Relaxed structures from a DFT study of a free-standing (100) film of 6 cation layers cut from polar orthorhombic (Pca21) HfO2; polar axis c, with 1 × (3 O replaced by 2 N) on each face per 25 Å² cell

They can include metastable forms, forms that only their symmetry keeps from distorting, and reference structures, such as a clean host or a free molecule. Many lattices were held, and may come from another functional. Learned potentials proposed many of the starting structures, and made any amorphous part.

A film (12 Hf, 4 N and 18 O atoms), relaxed in r2SCAN+rVV10:
34
Lattice="5.0147 0 0 0 5.0381 0 0 0 29.1" pbc="T T F"
O 2.288 0.282 6.98
O 4.757 2.925 7.887
Hf 3.499 1.337 8.186
Hf 1.304 4.152 8.265
N 2.369 2.658 9.282
O 4.986 0.36 9.366
N 2.511 0.173 9.556
Hf 3.551 3.841 10.55
Hf 1.377 1.309 10.759
O 0.346 3.144 11.181
O 2.641 2.507 12.02
O 2.633 5.012 12.029
O 0.195 0.569 12.419
Hf 1.226 3.782 13.038
Hf 3.552 1.235 13.452
O 4.532 3.103 13.919
O 2.141 5.024 14.52
O 2.142 2.505 14.58
O 4.532 0.584 15.181
Hf 3.553 3.754 15.649
Hf 1.226 1.264 16.062
O 0.196 3.089 16.68
O 2.633 2.493 17.072
O 2.641 5.027 17.081
O 0.346 0.626 17.919
Hf 1.377 3.829 18.341
Hf 3.551 1.322 18.552
N 2.512 2.693 19.545
O 4.987 2.883 19.734
N 2.365 0.14 19.819
Hf 1.303 1.636 20.834
Hf 3.497 3.859 20.914
O 4.751 0.413 21.208
O 2.286 2.806 22.12

A film (12 Hf, 4 N and 18 O atoms), relaxed in r2SCAN+rVV10:
34
Lattice="5.0147 0 0 0 5.0381 0 0 0 29.3" pbc="T T F"
O 2.197 2.047 7.02
Hf 1.429 3.516 8.134
Hf 3.534 1.467 8.41
N 4.535 3.263 8.488
O 2.194 0.017 9.233
N 2.307 2.512 9.647
O 4.629 0.615 9.982
Hf 3.655 3.848 10.554
Hf 1.276 1.261 10.959
O 0.267 3.077 11.441
O 2.637 5.035 11.943
O 2.625 2.521 12.218
O 0.256 0.543 12.689
Hf 1.278 3.773 13.214
Hf 3.589 1.265 13.567
O 4.603 3.067 14.103
O 2.243 5.036 14.593
O 2.197 2.522 14.767
O 4.59 0.581 15.344
Hf 3.615 3.77 15.809
Hf 1.263 1.285 16.214
O 0.234 3.081 16.858
O 2.674 0.01 17.207
O 2.673 2.52 17.235
O 0.398 0.629 18.084
Hf 1.439 3.845 18.507
Hf 3.609 1.353 18.69
N 2.577 2.713 19.706
O 0.038 2.876 19.897
N 2.456 0.16 19.968
Hf 1.381 1.641 20.999
Hf 3.577 3.87 21.075
O 4.857 0.391 21.405
O 2.377 2.803 22.28

A film (12 Hf, 4 N and 18 O atoms), relaxed in r2SCAN+rVV10:
34
Lattice="5.0147 0 0 0 5.0381 0 0 0 29.1" pbc="T T F"
O 0.013 0.272 7.02
Hf 3.796 1.186 8.309
Hf 0.981 4.196 8.367
O 4.532 2.937 8.696
N 2.465 0.073 9.268
O 2.195 2.568 9.308
N 4.933 0.305 9.719
Hf 3.599 3.766 10.46
Hf 1.415 1.264 10.804
O 0.362 3.051 11.299
O 2.754 5.031 11.894
O 2.734 2.512 12.018
O 0.367 0.546 12.533
Hf 1.332 3.766 13.058
Hf 3.683 1.236 13.428
O 4.664 3.068 13.938
O 2.305 5.015 14.479
O 2.305 2.496 14.621
O 4.664 0.549 15.162
Hf 3.684 3.755 15.672
Hf 1.333 1.246 16.042
O 0.368 3.065 16.567
O 2.735 5.031 17.082
O 2.755 2.512 17.207
O 0.363 0.532 17.802
Hf 1.417 3.783 18.296
Hf 3.6 1.247 18.64
N 4.936 2.824 19.381
O 2.197 0.049 19.792
N 2.468 2.592 19.832
O 4.533 0.419 20.405
Hf 0.984 1.676 20.733
Hf 3.8 3.705 20.791
O 0.018 2.792 22.08

A film (12 Hf, 4 N and 18 O atoms), relaxed in r2SCAN+rVV10:
34
Lattice="5.0147 0 0 0 5.0381 0 0 0 29.1" pbc="T T F"
O 2.102 0.352 7.021
Hf 3.385 1.318 8.266
O 4.441 3.092 8.289
Hf 1.122 4.261 8.349
O 2.167 2.639 9.297
N 4.884 0.471 9.444
N 2.406 0.136 9.577
Hf 3.616 3.824 10.435
Hf 1.288 1.271 10.846
O 0.383 3.17 11.234
O 2.716 2.481 11.956
O 2.772 4.981 12.018
O 0.335 0.582 12.53
Hf 1.338 3.762 13.047
Hf 3.63 1.24 13.449
O 4.614 3.107 13.91
O 2.236 5.017 14.536
O 2.236 2.498 14.564
O 4.614 0.588 15.19
Hf 3.63 3.759 15.651
Hf 1.338 1.244 16.053
O 0.335 3.102 16.57
O 2.771 2.464 17.082
O 2.717 5.001 17.144
O 0.383 0.653 17.866
Hf 1.288 3.793 18.254
Hf 3.616 1.307 18.666
N 2.407 2.658 19.523
N 4.884 2.993 19.657
O 2.167 0.123 19.803
O 4.441 0.576 20.811
Hf 1.122 1.746 20.752
Hf 3.385 3.841 20.834
O 2.1 2.878 22.079

A film (12 Hf, 4 N and 18 O atoms), relaxed in r2SCAN+rVV10:
34
Lattice="5.0147 0 0 0 5.0381 0 0 0 29.4" pbc="T T F"
O 2.269 2.055 7.012
Hf 1.504 3.521 8.128
Hf 3.61 1.476 8.397
N 4.609 3.271 8.47
O 2.269 0.027 9.213
N 2.387 2.52 9.645
O 4.71 0.615 9.959
Hf 3.735 3.862 10.537
Hf 1.352 1.262 10.948
O 0.321 3.061 11.433
O 2.704 5.026 11.919
O 2.657 2.505 12.249
O 0.315 0.517 12.66
Hf 1.327 3.771 13.218
Hf 3.669 1.257 13.555
O 4.678 3.037 14.095
O 2.315 5.033 14.555
O 2.315 2.514 14.845
O 4.678 0.518 15.305
Hf 3.669 3.777 15.845
Hf 1.327 1.252 16.182
O 0.315 3.036 16.74
O 2.657 5.024 17.151
O 2.705 2.508 17.481
O 0.321 0.542 17.967
Hf 1.353 3.782 18.451
Hf 3.736 1.345 18.863
O 4.711 3.136 19.442
N 2.388 0.003 19.755
O 2.27 2.548 20.187
N 4.61 0.753 20.93
Hf 3.611 3.997 21.003
Hf 1.505 1.004 21.272
O 2.27 4.576 22.388
